Relaxed structures from a DFT study of gaseous Ta(iPr)F4; name: tetrafluoro(isopropyl)tantalum

They can include metastable forms and fragments. An ion may have rearranged or come apart. Learned potentials proposed many of the starting structures.

The neutral form of Ta(iPr)F4 (3 C, 4 F, 7 H and 1 Ta atoms, singlet), relaxed in ωB97X-D3(BJ):
15
pbc="F F F"
Ta -1.533 0.611 0.443
C 0.783 -1.183 0.708
C 0.528 0.21 0.108
C 0.952 0.321 -1.359
H 0.217 -1.963 0.172
H 1.852 -1.442 0.627
H 0.514 -1.237 1.776
H 1.06 0.968 0.711
H 0.709 1.307 -1.788
H 2.043 0.182 -1.452
H 0.457 -0.444 -1.976
F -1.109 1.441 2.083
F -2.429 -0.731 1.387
F -1.959 -0.278 -1.164
F -2.086 2.239 -0.276

The cation of Ta(iPr)F4 (3 C, 4 F, 7 H and 1 Ta atoms, charge +1, doublet), relaxed in ωB97X-D3(BJ):
15
pbc="F F F"
Ta 0.726 1.467 0.947
C -1.497 -0.745 0.169
C -0.014 -0.725 -0.013
C 0.566 -0.757 -1.389
H -1.838 -1.772 -0.078
H -2.017 -0.068 -0.526
H -1.822 -0.562 1.204
H 0.582 -1.213 0.782
H 1.655 -0.604 -1.416
H 0.388 -1.777 -1.791
H 0.059 -0.063 -2.078
F 2.388 0.818 0.573
F -0.312 2.077 -0.426
F -0.078 0.822 2.451
F 1.214 3.103 1.591

The anion of Ta(iPr)F4 (3 C, 4 F, 7 H and 1 Ta atoms, charge -1, doublet), relaxed in ωB97X-D3(BJ):
15
pbc="F F F"
Ta -1.681 0.338 0.538
C 1.224 -0.9 0.699
C 0.464 0.278 0.087
C 0.673 0.351 -1.431
H 0.838 -1.854 0.302
H 2.311 -0.857 0.474
H 1.101 -0.926 1.793
H 0.841 1.22 0.539
H 0.187 1.238 -1.873
H 1.749 0.387 -1.702
H 0.242 -0.536 -1.926
F -1.168 0.063 2.407
F -2.25 2.098 1.145
F -1.713 -1.533 -0.036
F -2.819 0.634 -1.016

The neutral form of Ta(iPr)F3 (3 C, 3 F, 7 H and 1 Ta atoms, doublet), relaxed in ωB97X-D3(BJ):
14
pbc="F F F"
Ta -0.989 0.841 1.126
C 0.563 0.331 -1.584
C -0.222 -0.342 -0.463
C 0.616 -1.105 0.57
H 1.075 -0.41 -2.223
H 1.328 1.015 -1.184
H -0.106 0.92 -2.231
H -1.021 -0.985 -0.867
H 0.438 -0.767 1.641
H 0.395 -2.18 0.616
H 1.696 -0.945 0.436
F -2.172 -0.496 1.738
F -2.203 2.287 1.103
F 0.601 1.836 1.323

The cation of Ta(iPr)F3 (3 C, 3 F, 7 H and 1 Ta atoms, charge +1, singlet), relaxed in ωB97X-D3(BJ):
14
pbc="F F F"
Ta -0.102 0.33 1.459
C 0.349 -1.405 -0.431
C -0.624 -0.211 -0.43
C -0.087 1.101 -1.034
H 0.986 -1.416 -1.328
H -0.195 -2.354 -0.341
H 1.094 -1.407 0.409
H -1.644 -0.464 -0.745
H 0.58 0.916 -1.889
H 0.548 1.714 -0.342
H -0.913 1.76 -1.334
F -0.601 -1.03 2.567
F 1.707 0.673 1.539
F -1.097 1.793 1.901

The anion of Ta(iPr)F3 (3 C, 3 F, 7 H and 1 Ta atoms, charge -1, singlet), relaxed in ωB97X-D3(BJ):
14
pbc="F F F"
Ta -1.745 -0.889 -0.181
C 0.314 1.521 0.44
C 0.182 0.012 0.236
C 1.469 -0.583 -0.332
H 1.207 1.787 1.044
H 0.424 2.026 -0.536
H -0.573 1.95 0.93
H 0.001 -0.463 1.263
H 2.36 -0.316 0.274
H 1.419 -1.679 -0.406
H 1.647 -0.194 -1.351
F -2.588 0.687 0.519
F -0.839 -2.522 -0.625
F -3.28 -1.337 -1.276
